Relaxed crystal structures

Ca2MnAlO5 (Ima2), relaxed in r2SCAN+U:
{"group": "Ima2", "cell": {"a": 14.676, "b": 5.551, "c": 5.285}, "sites": [["Ca", "8c", 0.1108, 0.0294, 0.492], ["Mn", "4a", 0, 0, 0.0019], ["Al", "4b", 0.25, 0.9264, 0.9612], ["O", "8c", 0.9865, 0.2536, 0.2502], ["O", "8c", 0.1478, 0.0709, 0.0314], ["O", "4b", 0.25, 0.8555, 0.628]]}

Ag3Mn4O8 (P2/m), relaxed in r2SCAN+U:
{"group": "P2/m", "cell": {"a": 10.761, "b": 2.882, "c": 6.566, "beta": 111.86}, "sites": [["Ag", "2m", 0.2356, 0, 0.4574], ["Ag", "1h", 0.5, 0.5, 0.5], ["Mn", "1a", 0, 0, 0], ["Mn", "2n", 0.2299, 0.5, -0.0567], ["Mn", "1d", 0.5, 0, 0], ["O", "2n", 0.9919, 0.5, 0.1846], ["O", "2m", 0.1931, 0, 0.1141], ["O", "2n", 0.4542, 0.5, 0.1563], ["O", "2m", 0.7241, 0, 0.2059]]}

Cu4Mn3O8 (I4/mmm), relaxed in r2SCAN+U:
{"group": "I4/mmm", "cell": {"a": 6.432, "c": 9.326}, "sites": [["Mn", "2a", 0, 0, 0], ["Mn", "4c", 0, 0.5, 0], ["Cu", "8f", 0.25, 0.25, 0.25], ["O", "16n", 0, 0.2864, 0.138]]}

AgMn3O6 (P2/m), relaxed in r2SCAN+U:
{"group": "P2/m", "cell": {"a": 9.614, "b": 2.855, "c": 9.666, "beta": 107.6}, "sites": [["Ag", "2m", 0.6841, 0, 0.3195], ["Mn", "1d", 0.5, 0, 0], ["Mn", "2n", 0.7673, 0.5, 0.9627], ["Mn", "1f", 0, 0.5, 0.5], ["Mn", "2m", 1.0225, 0, 0.2419], ["O", "2m", 0.8886, 0, 0.0626], ["O", "2n", 0.6106, 0.5, 0.1115], ["O", "2m", 0.3676, 0, 0.1144], ["O", "2n", 0.1314, 0.5, 0.2101], ["O", "2m", 0.1181, 0, 0.4644], ["O", "2n", 0.0871, 0.5, 0.6999]]}

AgMn3O6 (C2/m), relaxed in r2SCAN+U:
{"group": "C2/m", "cell": {"a": 13.01, "b": 2.881, "c": 14.172, "beta": 118.35}, "sites": [["Ag", "4i", 0.3871, 0.5, 0.2796], ["Mn", "4i", 0.0864, 0.5, 0.1887], ["Mn", "4i", 0.208, 0, 0.4009], ["Mn", "4i", 0.1663, 0, 0.0187], ["O", "4i", 0.144, 0, 0.1402], ["O", "4i", 0.2595, 0.5, 0.346], ["O", "4i", 0.3413, 0, 0.54], ["O", "4i", 0.4406, 0.5, 0.7305], ["O", "4i", 0.0684, 0.5, 0.9483], ["O", "4i", 0.222, 0, 0.9157]]}

AgMn3O6 (P2/m), relaxed in r2SCAN+U:
{"group": "P2/m", "cell": {"a": 9.604, "b": 2.873, "c": 10.019, "beta": 90.65}, "sites": [["Ag", "2m", 0.294, 0, 0.3231], ["Mn", "1d", 0.5, 0, 0], ["Mn", "2n", 0.7648, 0.5, 0.9812], ["Mn", "1f", 0, 0.5, 0.5], ["Mn", "2m", 0.9897, 0, 0.2271], ["O", "2m", 0.8447, 0, 0.0713], ["O", "2n", 0.5954, 0.5, 0.0867], ["O", "2m", 0.3414, 0, 0.1122], ["O", "2n", 0.1034, 0.5, 0.1571], ["O", "2m", 0.1127, 0, 0.441], ["O", "2n", 0.0889, 0.5, 0.6735]]}

HgMn3O6 (P2/m), relaxed in r2SCAN+U:
{"group": "P2/m", "cell": {"a": 9.275, "b": 2.857, "c": 9.552, "beta": 97.61}, "sites": [["Hg", "2m", 0.6123, 0, 0.3879], ["Mn", "1d", 0.5, 0, 0], ["Mn", "2n", 0.7646, 0.5, 0.9677], ["Mn", "1f", 0, 0.5, 0.5], ["Mn", "2m", 1.0016, 0, 0.2349], ["O", "2m", 0.8647, 0, 0.0655], ["O", "2n", 0.612, 0.5, 0.0906], ["O", "2m", 0.3531, 0, 0.1215], ["O", "2n", 0.1121, 0.5, 0.1762], ["O", "2m", 0.1071, 0, 0.4311], ["O", "2n", 0.1016, 0.5, 0.6859]]}

HgMn3O6 (C2/m), relaxed in r2SCAN+U:
{"group": "C2/m", "cell": {"a": 14.321, "b": 2.855, "c": 13.57, "beta": 119.34}, "sites": [["Hg", "4i", 0.4204, 0, 0.3454], ["Mn", "4i", 0.0788, 0.5, 0.1802], ["Mn", "4i", 0.1951, 0, 0.3947], ["Mn", "4i", 0.1647, 0, 0.0072], ["O", "4i", 0.1146, 0, 0.1148], ["O", "4i", 0.2237, 0.5, 0.3215], ["O", "4i", 0.3331, 0, 0.5291], ["O", "4i", 0.4415, 0.5, 0.7356], ["O", "4i", 0.0722, 0.5, 0.9261], ["O", "4i", 0.2359, 0, 0.9173]]}
